Relaxed structures: amorphous SiO2/HfO2 with an oxide layer of 75% Ra and 25% Nd

Each slab has the added oxide between SiO2 below and HfO2 above. Learned potentials melted, quenched and relaxed it. DFT then relaxed only its middle, for up to 12 steps.

A slab (Hf24Nd2O105Ra6Si24), relaxed in r2SCAN:
161
Lattice="10.5 0 0 0 10.5 0 0 0 30" pbc="T T F"
O 9.89 1.242 5.324
O 2.17 0.05 5.364
O 4.675 0.869 5.39
O 7.197 1.579 5.567
O 4.207 8.718 5.726
O 5.341 3.475 5.845
Si 0.76 0.581 6.017
Si 3.661 10.243 5.994
Si 5.706 1.906 6.109
O 4.379 6.017 6.104
O 2.787 3.875 6.206
Si 8.631 1.666 6.317
Si 4.265 4.461 6.559
Si 4.683 7.5 6.716
O 0.191 9.733 6.724
O 1.183 1.843 6.942
O 8.65 3.185 6.906
O 0.354 4.46 6.874
O 6.298 7.531 6.978
Si 1.56 3.396 7.154
O 8.454 5.859 7.281
Si 9.352 4.511 7.51
O 8.646 0.603 7.559
O 3.704 10.429 7.619
O 5.608 1.663 7.726
Si 7.62 7.162 7.865
O 8.622 8.437 7.862
Si 9.533 9.768 7.866
O 3.813 7.754 8.072
O 4.452 4.374 8.183
Si 4.726 0.668 8.649
O 2.054 3.38 8.699
O 2.346 5.841 8.758
O 9.582 4.357 9.106
O 5.768 10.018 9.121
Si 3.143 4.452 9.159
Si 2.781 7.328 9.243
O 7.355 6.779 9.418
O 1.885 8.697 9.4
O 9.945 10.211 9.403
O 4.03 1.245 9.984
O 8.066 1.693 10.423
Si 8.911 0.299 10.55
Si 6.289 9.572 10.567
O 7.879 9.568 10.641
O 3.526 4.085 10.673
Si 9.993 4.293 10.655
O 5.533 5.592 10.838
Si 6.588 6.769 10.845
O 2.858 6.894 10.863
O 5.712 8.122 10.884
Si 1.845 9.415 10.88
O 1.479 0.498 10.968
O 0.349 2.944 11.003
O 0.378 5.629 11.088
O 6.042 3.134 11.18
O 8.572 4.131 11.435
O 3.374 9.585 11.449
Si 4.152 0.536 11.454
Si 4.921 4.263 11.511
Si 7.591 2.793 11.583
O 5.72 0.111 11.682
Si 1.486 6.669 11.739
O 0.944 8.294 11.748
Si 0.561 1.561 11.823
O 9.738 0.607 11.918
O 7.475 6.733 12.206
O 3.806 1.427 12.725
O 7.644 2.388 13.125
O 4.576 4.39 13.063
O 8.48 9.028 13.198
O 1.098 1.9 13.295
O 1.68 6.31 13.292
Si 7.523 7.773 13.507
O 6.075 8.207 14.037
Nd 10.494 8.331 14.127
Hf 2.666 0.851 14.258
O 1.843 9.615 14.307
Ra 6.792 0.316 14.402
Nd 2.731 4.418 14.428
O 8.391 6.959 14.656
Ra 6.952 4.624 14.779
O 4.151 0.394 15.591
O 2.302 2.28 15.633
Ra 3.984 8.091 15.614
O 4.524 4.965 15.738
O 8.948 9.487 16.01
O 0.034 7.048 16.056
Ra 10.131 1.528 16.274
O 2.214 5.583 16.415
Hf 8.675 7.677 16.675
O 8.258 3.389 16.826
O 6.801 6.843 16.762
O 1.731 10.327 17.214
Hf 3.241 1.185 17.313
Hf 3.874 5.002 17.573
Hf 0.737 6.05 17.706
O 3.441 3.14 17.951
O 0.241 4.063 18.099
O 9.117 6.073 18.066
O 4.539 7.144 18.348
O 4.729 0.323 18.374
O 5.77 4.617 18.363
Hf 8.776 4.111 18.505
O 0.23 7.897 18.572
Hf 6.46 6.645 18.655
O 9.983 0.731 18.799
O 7.823 8.142 18.885
O 2.408 5.947 19.046
Hf 0.854 9.872 19.028
O 2.309 0.986 19.415
O 7.704 2.855 19.71
Ra 7.631 0.187 19.854
O 7.558 5.493 19.99
O 2.538 8.995 19.991
Ra 1.882 3.499 20.121
Hf 9.336 7.224 20.089
Hf 3.949 0.154 20.169
Hf 6.116 3.865 20.22
Hf 3.574 7.301 20.164
O 5.016 2.071 20.672
O 4.866 5.618 20.688
O 10.331 5.621 20.653
O 4.981 8.913 20.675
O 10.07 9.026 20.707
O 3.557 0.301 22.335
O 8.807 0.298 22.329
O 3.566 3.794 22.334
O 8.817 3.788 22.33
O 3.559 7.303 22.338
O 8.811 7.297 22.331
O 0.835 0.298 22.529
O 6.085 0.297 22.531
O 0.845 3.795 22.523
O 6.094 3.796 22.522
O 0.837 7.297 22.53
O 6.086 7.298 22.532
Hf 4.973 2.048 22.818
Hf 10.223 2.047 22.815
Hf 4.977 5.545 22.819
Hf 10.228 5.543 22.814
Hf 4.97 9.049 22.823
Hf 10.222 9.048 22.816
Hf 2.306 0.299 23.919
Hf 7.558 0.296 23.916
Hf 2.31 3.795 23.917
Hf 7.561 3.792 23.914
Hf 2.308 7.297 23.92
Hf 7.561 7.295 23.916
O 3.601 2.048 24.292
O 6.411 2.049 24.343
O 8.851 2.042 24.288
O 1.159 2.051 24.344
O 1.164 5.545 24.343
O 3.605 5.546 24.288
O 6.417 5.544 24.343
O 8.856 5.542 24.282
O 1.159 9.048 24.343
O 6.412 9.047 24.346
O 8.852 9.047 24.286
O 3.6 9.053 24.295

A slab (Hf24Nd2O105Ra6Si24), relaxed in r2SCAN:
161
Lattice="10.5 0 0 0 10.5 0 0 0 30" pbc="T T F"
O 2.688 8.373 5.294
O 5.634 8.903 5.334
O 8.114 7.74 5.391
O 8.917 5.226 5.626
O 0.233 7.231 5.615
O 9.83 2.774 5.839
O 7.098 3.295 6.043
O 2.514 5.866 5.964
Si 4.132 8.754 5.996
O 1.936 1.716 6.114
Si 9.237 6.753 6.054
Si 1.753 7.309 6.141
Si 7.04 8.724 6.138
O 4.581 2.198 6.304
Si 8.638 3.799 6.34
O 4.945 4.82 6.285
O 7.721 10.191 6.357
O 3.812 10.216 6.604
O 10.269 0.332 6.71
Si 0.407 1.832 6.666
Si 5.612 3.394 6.708
Si 3.354 1.25 6.815
Si 3.883 5.871 6.859
O 4.424 7.41 6.884
Si 8.854 0.055 7.47
O 9.16 6.843 7.677
O 6.888 8.104 7.66
O 1.863 7.658 7.761
O 8.757 3.938 7.966
O 0.353 2.418 8.204
O 8.46 1.379 8.32
O 5.71 3.415 8.312
O 3.043 1.366 8.384
O 3.432 5.638 8.414
Si 8.254 7.881 8.531
O 9.001 9.326 8.514
Si 9.342 2.672 8.798
Si 2.546 6.866 9.039
Si 3.828 1.025 9.775
O 4.008 9.946 9.819
Si 5.416 3.397 9.915
O 1.731 5.75 10.031
O 7.855 7.424 10.007
O 0.525 0.503 10.071
O 5.205 1.781 10.131
O 3.362 7.655 10.155
O 3.959 4.037 10.311
O 9.12 2.934 10.359
O 10.34 7.911 10.399
O 1.335 3.201 10.584
O 6.71 3.991 10.718
Si 2.419 4.446 10.76
Si 0.19 9.511 10.759
Si 1.261 1.64 11.017
Si 9.059 7.056 11.043
Si 3.322 9.04 10.993
O 2.859 1.294 11.072
O 9.064 5.45 11.068
Si 8.279 4.003 11.292
O 1.703 9.252 11.366
O 9.333 9.947 11.546
O 2.483 4.659 12.37
O 4.053 9.202 12.39
O 8.775 7.644 12.535
O 0.732 1.472 12.552
O 8.449 3.644 12.83
Si 8.874 9.254 12.965
O 4.584 3.036 13.188
Nd 3.89 0.867 13.556
Si 3.481 4.135 13.637
O 10.302 9.579 13.777
O 7.627 9.732 13.78
Si 0.526 0.57 13.96
Nd 0.111 3.825 14.052
Ra 2.295 7.759 14.174
O 4.109 5.479 14.263
O 1.959 0.185 14.568
O 2.413 3.364 14.627
O 0.534 5.94 14.625
Ra 6.339 7.208 14.553
O 10.146 1.512 14.905
Ra 7.056 2.603 15.171
O 4.864 0.83 15.471
O 8.682 7.321 15.612
O 4.319 8.569 15.641
O 9.594 4.202 16.024
Hf 9.999 6.143 16.279
Ra 8.954 9.765 16.383
O 6.556 4.661 16.794
Hf 5.017 9.891 16.828
Ra 3.818 4.98 16.904
O 6.781 0.893 17.222
O 0.991 7.257 17.156
O 6.54 8.62 17.295
Ra 1.522 1.618 17.363
O 3.479 9.802 18.275
O 0.538 9.852 18.349
O 3.454 2.873 18.391
Hf 7.367 4.682 18.543
O 8.703 6.409 18.491
O 8.631 2.962 18.599
O 3.326 6.848 18.589
Hf 1.837 8.271 18.621
Hf 7.236 1.424 19.043
O 8.271 9.95 18.98
Hf 7.192 8.004 19.096
O 6.123 6.162 19.279
O 6.161 3.282 19.384
O 5.524 0.906 19.883
O 0.341 1.39 19.928
O 0.389 4.698 19.87
Hf 4.296 2.844 20.099
O 0.463 8.009 20.083
O 5.583 8.501 20.13
Hf 9.922 10.06 20.108
Hf 4.381 6.636 20.216
Hf 9.816 3.05 20.278
Hf 9.811 6.331 20.27
Hf 4.166 10.026 20.259
O 3.663 4.753 20.626
O 3.135 1.21 20.746
O 8.443 1.286 20.747
O 8.412 4.752 20.703
O 8.443 8.053 20.716
O 3.056 8.296 20.689
O 4.382 2.987 22.355
O 9.633 2.979 22.357
O 4.388 6.479 22.355
O 9.637 6.482 22.354
O 4.387 9.977 22.358
O 9.636 9.979 22.357
O 1.863 6.482 22.546
O 7.111 9.979 22.548
O 1.857 2.98 22.552
O 7.107 2.981 22.551
O 7.112 6.482 22.554
O 1.86 9.981 22.552
Hf 2.973 1.231 22.841
Hf 8.225 1.231 22.841
Hf 2.976 4.731 22.839
Hf 8.224 4.731 22.84
Hf 2.98 8.232 22.841
Hf 8.229 8.231 22.842
Hf 0.387 2.979 23.941
Hf 5.637 2.981 23.938
Hf 0.394 6.48 23.936
Hf 5.641 6.48 23.941
Hf 0.391 9.978 23.94
Hf 5.644 9.979 23.939
O 4.347 1.236 24.31
O 9.596 1.231 24.314
O 4.344 4.734 24.315
O 9.597 4.733 24.311
O 4.353 8.23 24.315
O 9.603 8.232 24.314
O 1.537 1.229 24.368
O 6.787 1.229 24.364
O 1.538 4.731 24.362
O 6.786 4.729 24.365
O 1.544 8.229 24.363
O 6.793 8.232 24.366

A slab (Hf24Nd2O105Ra6Si24), relaxed in r2SCAN:
161
Lattice="10.5 0 0 0 10.5 0 0 0 30" pbc="T T F"
O 8.064 9.692 5.24
O 6.904 7.275 5.481
O 8.141 2.042 5.681
O 1.143 9.414 5.745
O 1.685 6.778 5.751
O 9.667 7.594 5.755
O 4.306 6.373 5.877
Si 8.178 8.204 5.945
O 1.596 1.596 6.058
O 2.412 4.269 6.119
Si 8.206 0.493 6.234
Si 0.683 7.931 6.279
O 10.346 3.455 6.433
Si 2.838 5.842 6.404
Si 5.647 7.048 6.533
Si 0.858 0.258 6.626
O 9.749 0.4 6.749
Si 1.409 3.101 6.691
Si 8.802 3.103 6.758
O 8.108 4.556 6.932
O 6.993 0.261 7.329
O 5.395 8.51 7.262
O 7.948 8.412 7.565
O 6.148 6.028 7.681
O 0.767 7.976 7.909
O 2.857 6.079 7.998
Si 6.639 9.309 7.998
O 1.36 10.481 8.149
O 8.52 2.298 8.154
Si 7.375 5.182 8.25
O 1.627 2.932 8.278
Si 0.899 9.18 9
O 8.424 6.103 9.072
O 6.852 3.969 9.184
Si 7.772 2.681 9.545
Si 3.337 5.692 9.539
O 6.304 9.453 9.551
O 9.881 9.534 9.587
O 3.375 4.079 9.713
Si 2.241 2.946 9.764
O 6.74 1.542 9.99
O 4.732 6.205 10.194
O 2.953 1.584 10.344
O 1.831 8.985 10.287
O 2.055 6.193 10.472
Si 6.475 0.122 10.655
O 0.978 3.323 10.7
Si 8.443 6.278 10.686
O 8.855 2.875 10.753
Si 9.218 9.319 11.053
O 9.637 5.292 11.207
O 8.871 7.757 11.193
O 7.007 5.882 11.25
Si 10.09 3.742 11.384
O 5.081 0.221 11.499
O 7.854 10.167 11.452
Si 3.613 0.986 11.713
Si 5.376 5.998 11.807
Si 1.478 9.298 11.848
Si 2.234 6.494 12.04
O 10.43 9.787 12.066
O 5.04 4.405 12.202
O 3.782 6.796 12.331
O 2.588 10.359 12.348
O 1.497 7.858 12.615
O 3.772 2.133 12.822
O 10.327 3.563 12.991
O 1.895 5.279 13.069
Si 4.94 3.201 13.332
O 5.901 6.633 13.279
O 6.309 2.4 13.508
Si 0.608 4.693 13.973
Ra 7.711 4.737 13.972
O 10.092 5.921 14.094
Ra 6.591 10.305 14.4
Nd 3.999 6.191 14.574
O 4.485 3.947 14.709
O 8.468 8.803 15.295
O 1.083 4.064 15.357
Nd 10.382 7.807 15.377
O 2.038 6.515 15.965
O 4.472 7.887 16.101
O 7.227 4.93 16.488
O 1.447 9.127 16.676
O 5.795 0.531 16.825
O 9.804 6.146 17.037
Ra 2.881 1.075 17.153
Hf 1.111 5.065 17.255
Hf 2.905 7.905 17.288
Ra 6.974 7.871 17.307
Ra 4.871 4.038 17.498
O 10.091 3.542 17.807
Hf 8.498 4.718 17.911
O 2.129 3.55 18.148
O 2.617 6.254 18.392
Hf 6.409 0.853 18.609
O 5.582 6.13 18.622
O 7.382 2.745 18.72
O 8.053 10.021 18.781
O 3.037 9.202 18.943
O 4.663 1.851 19.047
Ra 0.299 9.761 19.324
O 0.5 5.424 19.4
O 8.104 5.832 19.519
Hf 0.537 3.14 19.649
O 5.728 9.513 19.572
O 1.891 1.563 19.897
O 9.745 1.626 19.995
O 4.176 4.444 20.384
Hf 2.533 5.824 20.418
Hf 5.803 5.812 20.472
O 9.205 8.075 20.499
Hf 4.076 9.202 20.625
Hf 7.586 9.256 20.603
Hf 3.527 2.362 20.674
Hf 8.114 2.582 20.677
Hf 9.717 6.13 20.8
O 4.073 7.141 20.782
O 9.534 4.016 20.91
O 7.106 0.739 21.059
O 1.774 3.971 21.133
O 1.203 7.245 21.136
O 6.714 4.059 21.175
O 6.613 7.594 21.185
O 4.074 0.558 21.294
O 2.816 2.327 22.755
O 8.072 2.324 22.763
O 2.82 5.822 22.755
O 8.071 5.817 22.76
O 2.816 9.32 22.754
O 8.066 9.326 22.762
O 5.542 2.323 22.948
O 0.286 9.323 22.946
O 0.292 2.327 22.959
O 0.293 5.826 22.951
O 5.544 5.823 22.956
O 5.54 9.326 22.957
Hf 1.402 0.573 23.235
Hf 6.656 0.575 23.246
Hf 1.407 4.077 23.24
Hf 6.658 4.072 23.243
Hf 1.406 7.577 23.236
Hf 6.654 7.574 23.243
Hf 4.068 2.322 24.339
Hf 9.32 2.324 24.349
Hf 4.068 5.822 24.342
Hf 9.322 5.823 24.344
Hf 4.065 9.323 24.341
Hf 9.32 9.322 24.343
O 2.769 0.573 24.707
O 8.022 0.577 24.722
O 2.771 4.078 24.717
O 8.023 4.073 24.721
O 2.773 7.575 24.712
O 8.025 7.573 24.713
O 5.211 0.578 24.767
O 10.464 0.569 24.763
O 5.213 4.069 24.762
O 10.466 4.078 24.768
O 5.214 7.572 24.767
O 10.467 7.576 24.764

A slab (Hf24Nd2O105Ra6Si24), relaxed in r2SCAN:
161
Lattice="10.5 0 0 0 10.5 0 0 0 30" pbc="T T F"
O 3.106 8.949 5.218
O 0.48 10.253 5.247
O 5.95 8.423 5.37
O 4.925 0.256 5.699
O 8.492 9.428 5.806
O 8.967 1.576 5.948
Si 4.584 9.181 5.896
Si 1.683 9.349 5.941
O 7.892 6.78 6.045
Si 9.61 0.079 6.126
Si 7.364 8.308 6.214
O 0.907 7.991 6.335
O 6.48 2.259 6.462
O 8.209 4.13 6.638
O 10.202 5.732 6.757
Si 5.309 1.259 6.903
Si 8.014 2.541 6.87
Si 8.597 5.654 6.988
O 3.987 2.076 7.272
O 2.145 10.183 7.253
Si 0.682 6.831 7.413
O 4.511 8.769 7.49
O 10.131 0.107 7.683
O 2.105 6.207 7.785
O 7.072 8.589 7.797
Si 1.116 0.447 8.247
O 5.833 0.377 8.166
O 1.533 2.036 8.232
O 8.243 2.182 8.442
Si 5.747 9.278 8.436
Si 3.064 2.583 8.47
O 3.358 4.165 8.537
O 8.265 6.064 8.538
O 0.012 7.313 8.818
Si 2.675 5.5 9.105
O 3.983 6.29 9.616
Si 9.163 6.959 9.623
O 1.194 10.191 9.638
O 3.491 1.887 9.901
Si 7.975 2 10.037
O 5.687 8.795 9.967
O 1.485 5.285 10.157
O 8.533 8.356 10.176
O 7.647 0.415 10.3
O 6.77 2.903 10.678
O 3.561 9.867 10.825
O 9.299 2.451 10.884
O 9.689 6.174 10.96
Si 8.439 9.716 11.05
Si 4.534 5.908 11.102
Si 3.298 0.929 11.18
O 6.093 5.406 11.188
Si 4.698 8.812 11.243
Si 0.867 10.198 11.199
Si 0.619 5.566 11.489
O 9.823 10.429 11.463
O 1.746 0.946 11.771
O 3.583 4.823 11.752
O 4.338 7.359 11.797
Si 6.692 4.042 11.876
O 1.185 8.79 11.87
O 0.331 4.146 12.226
Si 9.498 3.188 12.335
O 8.23 4.268 12.405
O 4.133 1.376 12.459
O 7.902 9.384 12.531
O 5.362 9.41 12.585
O 1.287 6.434 12.698
O 5.87 3.639 13.204
Si 1.259 7.996 13.29
Nd 3.699 3.356 13.369
Si 6.664 8.971 13.485
O 9.594 2.4 13.707
O 6.881 7.521 14.088
O 2.573 8.587 14.073
O 0.001 8.045 14.314
Nd 4.069 10.395 14.597
Ra 8.987 5.78 14.739
O 6.418 10.042 14.685
Ra 9.263 0.12 15.014
O 3.649 2.028 15.239
Ra 6.001 2.897 16.592
Ra 1.785 7.802 16.559
Ra 6.454 8.19 16.695
Ra 1.642 2.802 16.8
O 4.083 9.682 16.852
O 0.601 10.388 16.94
O 7.427 5.376 16.968
O 7.492 0.469 17.126
O 0.424 5.219 17.116
O 3.817 4.461 17.424
O 2.347 1.197 18.849
O 5.414 1.412 18.813
O 9.209 6.782 18.846
O 2.192 9.084 18.787
O 9.148 9.374 18.831
Hf 3.994 10.248 18.787
O 9.468 1.426 18.868
Hf 7.493 5.547 18.912
O 5.672 6.714 18.869
O 5.912 9.396 18.93
Hf 0.482 10.378 18.882
Hf 7.589 0.185 19.013
Hf 0.27 5.417 19.047
O 2.254 6.313 19.027
Hf 4.138 5.299 19.135
O 6.081 4.125 19.349
O 8.954 4.286 19.561
O 0.871 3.571 19.732
O 3.77 3.71 20.342
Hf 5.544 2.52 20.435
Hf 9.471 2.578 20.417
Hf 2.295 2.333 20.509
Hf 2.236 7.831 20.457
Hf 5.793 8.023 20.512
Hf 9.198 8.044 20.482
O 3.978 9.021 20.487
O 0.492 9.025 20.581
O 7.511 1.676 20.688
O 7.522 9.185 20.791
O 0.447 6.488 20.921
O 7.46 6.571 20.877
O 3.998 1.218 20.982
O 0.534 1.278 20.958
O 4.03 6.534 20.963
O 2.244 2.451 22.586
O 5.745 2.451 22.589
O 9.245 2.452 22.589
O 2.246 7.703 22.595
O 5.745 7.699 22.592
O 9.248 7.703 22.592
O 2.248 5.176 22.784
O 5.747 5.172 22.786
O 9.248 5.176 22.789
O 2.248 10.424 22.787
O 5.748 10.422 22.784
O 9.246 10.424 22.786
Hf 0.496 1.039 23.07
Hf 3.999 1.037 23.069
Hf 7.498 1.039 23.073
Hf 0.497 6.291 23.077
Hf 3.998 6.289 23.075
Hf 7.498 6.288 23.074
Hf 2.247 3.701 24.172
Hf 5.747 3.7 24.175
Hf 9.247 3.701 24.175
Hf 2.246 8.953 24.18
Hf 5.747 8.951 24.176
Hf 9.246 8.952 24.177
O 0.497 2.406 24.542
O 3.997 2.405 24.54
O 7.498 2.405 24.547
O 3.998 7.656 24.548
O 7.497 7.656 24.545
O 0.5 4.846 24.599
O 3.997 4.847 24.6
O 7.496 4.846 24.601
O 0.496 7.657 24.55
O 0.496 10.1 24.599
O 3.998 10.098 24.6
O 7.495 10.097 24.6

A slab (Hf24Nd2O105Ra6Si24), relaxed in r2SCAN:
161
Lattice="10.5 0 0 0 10.5 0 0 0 30" pbc="T T F"
O 5.563 3.87 5.269
O 8.309 4.967 5.283
O 2.836 3.386 5.503
O 0.028 6.51 5.543
O 0.514 9.245 5.658
O 0.252 3.848 5.766
O 1.137 1.319 5.961
Si 7.028 4.199 5.971
Si 9.777 5.136 6.005
Si 4.324 3.213 6.145
O 6.629 0.207 6.163
O 9.182 0.542 6.182
O 7.637 2.713 6.179
Si 1.472 2.885 6.239
O 4.456 1.588 6.274
O 4.326 9.26 6.322
Si 0.607 7.782 6.373
Si 0.201 0.11 6.494
Si 5.103 0.162 6.715
Si 7.81 1.194 6.679
O 2.194 7.564 6.691
O 6.644 5.121 7.266
Si 3.623 8.075 7.261
O 4.559 6.758 7.475
O 4.365 4.037 7.568
O 9.522 5.233 7.592
O 10.154 7.907 7.696
O 1.792 2.909 7.831
Si 5.218 5.362 8.034
O 0.399 10.289 8.115
O 5.194 0.178 8.323
O 7.838 1.337 8.281
O 3.38 8.829 8.687
O 2.697 0.787 8.844
Si 10.381 8.952 8.928
Si 2.273 2.284 9.225
Si 9.505 5.244 9.235
Si 3.905 10.306 9.209
O 8.864 9.453 9.293
Si 8.145 0.363 9.59
O 5.314 5.377 9.613
O 0.587 5.54 9.739
O 8.534 6.477 9.706
O 8.852 3.924 9.966
O 3.449 3.111 10.062
O 0.626 8.555 10.265
O 9.017 1.361 10.522
O 6.87 10.386 10.489
O 1.305 2.309 10.574
O 3.181 6.605 10.602
O 4.356 0.224 10.717
Si 4.843 6.368 10.789
O 6.149 7.456 10.793
O 6.618 2.374 10.854
Si 1.659 5.932 10.929
Si 8.257 2.737 10.961
Si 7.774 7.019 11.04
Si 5.853 0.911 11.249
Si 2.507 3.099 11.438
O 8.883 8.039 11.739
O 2.027 4.61 11.808
Si 0.035 8.251 11.802
O 0.855 6.826 12.03
O 7.594 5.808 12.097
O 4.94 5.62 12.217
O 8.628 2.964 12.522
O 5.566 0.843 12.802
O 3.015 2.384 12.761
O 0.578 9.317 12.825
Si 6.342 5.577 13.119
Nd 2.682 10.38 13.076
O 6.438 4.008 13.524
O 3.981 8.86 13.738
Si 7.875 3.257 13.975
Ra 3.136 6.53 14.207
O 6.21 6.616 14.288
Nd 4.858 2.364 14.512
Ra 6.462 9.286 14.622
O 7.272 1.999 14.775
O 8.756 4.23 14.851
Ra 0.658 2.986 14.997
O 2.464 0.706 15.165
O 4.488 4.388 15.568
O 5.096 0.624 16.008
O 1.729 5.147 15.989
Ra 6.976 5.445 16.657
Hf 3.388 0.621 16.978
Hf 3.252 4.743 17.091
O 7.581 7.906 17.059
O 10.122 2.278 17.169
O 3.029 2.566 17.168
O 3.79 6.707 17.421
Ra 7.37 1.808 17.661
Ra 10.45 8.297 17.758
O 2.474 9.683 18.314
O 4.623 1.116 18.639
O 8.962 4.448 18.594
O 4.84 4.08 18.68
O 8.48 9.914 18.68
Hf 0.048 3.097 18.832
O 1.968 4.288 18.839
O 5.322 8.984 18.922
Hf 3.535 7.933 18.988
Hf 7.272 8.215 18.977
O 1.596 1.693 19.357
Hf 3.433 2.628 19.39
O 6.63 6.287 19.423
O 1.613 7.168 19.424
O 8.986 7.236 19.69
O 9.458 1.942 19.946
O 6.849 1.233 20.248
Hf 8.656 5.389 20.296
Hf 1.923 0.021 20.426
Hf 5.276 0.071 20.374
Hf 5.344 5.1 20.365
O 3.864 6.502 20.377
Hf 8.653 0.262 20.484
Hf 1.945 5.532 20.457
O 0.076 4.571 20.766
O 3.459 9.211 20.834
O 0.09 9.752 20.787
O 3.601 1.276 20.891
O 3.502 4.04 20.942
O 7.042 9.258 20.913
O 7.072 4.212 20.954
O 1.79 0.058 22.548
O 5.295 0.056 22.547
O 8.794 0.06 22.548
O 1.8 5.309 22.561
O 5.298 5.308 22.561
O 8.801 5.313 22.567
O 5.297 2.781 22.749
O 1.799 8.029 22.744
O 5.297 8.027 22.745
O 1.794 2.782 22.752
O 8.797 2.785 22.756
O 8.798 8.031 22.753
Hf 0.048 3.9 23.049
Hf 3.547 3.897 23.041
Hf 7.047 3.899 23.046
Hf 0.049 9.147 23.029
Hf 3.548 9.145 23.027
Hf 7.046 9.145 23.031
Hf 1.794 1.307 24.136
Hf 5.295 1.307 24.134
Hf 8.794 1.307 24.137
Hf 1.8 6.562 24.143
Hf 5.298 6.561 24.144
Hf 8.8 6.564 24.149
O 0.042 0.012 24.504
O 3.545 0.014 24.499
O 7.044 0.012 24.504
O 0.055 5.266 24.524
O 3.55 5.265 24.516
O 7.048 5.266 24.521
O 0.045 2.454 24.57
O 3.545 2.455 24.565
O 7.044 2.454 24.568
O 0.052 7.71 24.563
O 3.549 7.71 24.563
O 7.046 7.709 24.565

A slab (Hf24Nd2O105Ra6Si24), relaxed in r2SCAN:
161
Lattice="10.5 0 0 0 10.5 0 0 0 30" pbc="T T F"
O 8.124 0.929 5.293
O 7.974 6.078 5.437
O 9.106 3.44 5.493
O 7.489 8.835 5.51
O 5.513 0.102 5.606
O 0.269 1.223 5.565
Si 9.298 1.867 5.931
Si 7.098 10.354 5.955
O 2.879 0.58 6.105
O 4.642 2.486 6.198
Si 8.251 4.642 6.215
O 5.643 7.14 6.23
Si 7.268 7.373 6.19
O 6.774 4.021 6.415
O 1.047 9.253 6.37
Si 1.318 0.357 6.485
Si 4.408 0.924 6.489
O 4.247 4.987 6.452
O 2.831 7.26 6.549
Si 5.257 3.793 6.884
Si 4.265 6.544 6.872
Si 1.547 7.996 7.276
O 7.22 0.104 7.566
O 9.171 1.807 7.551
O 9.016 5.047 7.605
O 0.276 7.023 7.558
O 8.074 7.434 7.624
O 1.049 0.831 8.022
O 4.71 0.629 8.079
Si 9.333 6.546 8.178
O 5.75 8.758 8.383
O 5.366 3.629 8.497
O 4.401 6.579 8.494
Si 6.03 10.327 8.62
Si 10.263 1.562 8.703
O 2.059 8.61 8.683
O 0.197 3.091 9.098
O 2.837 3.448 9.056
Si 5.2 7.627 9.398
Si 4.322 3.707 9.752
O 9.144 6.56 9.788
Si 1.461 3.524 10.005
O 10.207 0.762 10.14
O 6.449 6.897 10.12
Si 2.559 8.655 10.201
O 6.457 10.466 10.151
O 4.146 8.346 10.389
O 2.301 10.198 10.607
O 1.12 4.949 10.708
O 4.206 5.067 10.702
O 4.841 2.607 10.841
Si 7.923 6.973 10.776
O 1.751 7.529 10.979
Si 1.124 0.687 11.08
O 1.616 2.286 11.1
O 8.157 8.533 11.214
Si 7.103 9.774 11.465
Si 1.23 6.223 11.79
O 6.955 3.607 12.124
O 7.805 0.446 12.248
O 7.918 6.114 12.159
Si 5.496 2.891 12.321
Si 4.035 5.408 12.311
O 5.994 9.17 12.51
O 0.735 0.333 12.566
O 10.494 6.773 12.64
O 2.492 5.698 12.717
O 4.919 6.681 12.753
Nd 9.536 1.835 12.944
O 9.42 4.106 12.945
Si 7.902 4.638 12.991
O 4.52 4.027 13.059
O 5.491 1.604 13.254
Si 5.538 7.942 13.599
Hf 8.949 7.598 13.833
Hf 6.897 0.271 14.22
Ra 2.743 1.502 14.309
O 6.937 7.497 14.272
O 7.512 4.802 14.527
O 8.639 9.478 14.464
O 4.579 8.697 14.604
O 7.991 1.733 14.668
O 0.314 2.272 14.755
Nd 9.879 4.222 15.439
O 9.67 6.797 15.382
O 5.723 0.489 15.797
O 2.38 9.925 16.071
Ra 6.076 3.162 16.36
Ra 10.023 0.376 16.546
O 1.358 4.66 16.486
Hf 4.272 9.786 16.526
O 3.353 2.485 16.79
Ra 1.819 7.248 16.868
O 8.808 2.921 17.031
Ra 7.62 7.392 17.184
O 4.873 8.072 17.352
Hf 2.171 3.533 17.881
O 10.23 8.676 18.12
O 4.292 10.389 18.441
O 3.532 4.748 18.642
O 7.559 4.846 18.642
O 7.16 9.651 18.62
Hf 8.709 3.191 18.946
O 0.149 4.057 18.874
Hf 5.165 8.774 19.295
O 9.518 1.257 19.402
O 1.826 2.031 19.463
O 7.068 2.053 19.505
O 1.294 6.8 19.618
O 6.475 7.228 19.664
Hf 0.021 8.343 19.951
Hf 7.588 0.218 20.139
O 3.796 7.595 20.088
Ra 4.42 1.9 20.165
O 9.251 6.778 20.345
Hf 0.289 5.292 20.407
Hf 3.771 5.707 20.384
Hf 7.373 5.744 20.422
Hf 0.604 0.969 20.515
O 1.49 9.74 20.581
O 8.998 4.258 20.932
O 5.536 4.75 20.906
O 9.236 9.726 20.943
O 5.777 9.975 20.895
O 2.134 4.587 21.004
O 0.348 0.553 22.577
O 3.847 0.56 22.574
O 7.348 0.56 22.576
O 0.351 5.803 22.581
O 3.848 5.812 22.579
O 7.347 5.813 22.581
O 0.35 3.277 22.771
O 3.849 3.285 22.774
O 7.352 3.287 22.769
O 0.348 8.527 22.762
O 3.849 8.534 22.776
O 7.347 8.534 22.774
Hf 2.098 4.399 23.064
Hf 5.6 4.403 23.059
Hf 9.102 4.401 23.063
Hf 2.097 9.648 23.055
Hf 9.099 9.65 23.057
Hf 5.598 9.651 23.061
Hf 0.348 1.81 24.162
Hf 3.847 1.812 24.16
Hf 7.349 1.816 24.158
Hf 0.348 7.065 24.16
Hf 3.848 7.063 24.165
Hf 7.348 7.066 24.166
O 2.097 0.518 24.527
O 5.595 0.522 24.531
O 9.097 0.52 24.529
O 2.101 5.77 24.535
O 5.596 5.772 24.533
O 9.099 5.772 24.534
O 2.096 2.959 24.592
O 5.601 2.963 24.584
O 9.099 2.962 24.589
O 2.093 8.212 24.587
O 5.599 8.214 24.593
O 9.102 8.214 24.585
